Relaxed crystal structures

RbCa(NH2)3 (C2/c), relaxed in r2SCAN:
{"group": "C2/c", "cell": {"a": 7.096, "b": 11.754, "c": 6.622, "beta": 110.57}, "sites": [["Rb", "4e", 0, 0.2892, 0.25], ["Ca", "4a", 0, 0, 0], ["N", "4e", 0, 0.8399, 0.25], ["N", "8f", 0.2488, 0.0741, 0.343], ["H", "8f", 0.1156, 0.2146, 0.8239], ["H", "8f", 0.1634, 0.367, 0.6948], ["H", "8f", 0.152, 0.4917, 0.6017]]}

NaZnN (P63mc), relaxed in r2SCAN:
{"group": "P6_3mc", "cell": {"a": 3.405, "c": 8.522}, "sites": [["Zn", "2a", 0, 0, 0], ["N", "2b", "1/3", "2/3", 0.0227], ["Na", "2b", "1/3", "2/3", 0.7291]]}

MgZnSbN3 (Cc), relaxed in r2SCAN:
{"group": "Cc", "cell": {"a": 10.117, "b": 5.818, "c": 5.385, "beta": 90.21}, "sites": [["Sb", "4a", 0, 0.3228, 0], ["Zn", "4a", 0.3284, 0.3393, 0.0102], ["Mg", "4a", 0.6716, 0.335, 0.007], ["N", "4a", -0.0016, 0.3451, 0.3786], ["N", "4a", 0.339, 0.3327, 0.3875], ["N", "4a", 0.6636, 0.3259, 0.3931]]}

CdGeN2 (I-42d), relaxed in PBEsol:
{"group": "I-42d", "cell": {"a": 4.886, "c": 8.698}, "sites": [["Ge", "4a", 0, 0, 0], ["Cd", "4b", 0, 0, 0.5], ["N", "8d", 0.185, 0.25, 0.125]]}

SrZn2N2 (I41/amd), relaxed in r2SCANh:
{"group": "I4_1/amd", "origin": 2, "cell": {"a": 5.711, "c": 9.942}, "sites": [["Sr", "4a", 0, 0.75, 0.125], ["Zn", "8d", 0, 0, 0.5], ["N", "8e", 0, 0.25, 0.6151]]}
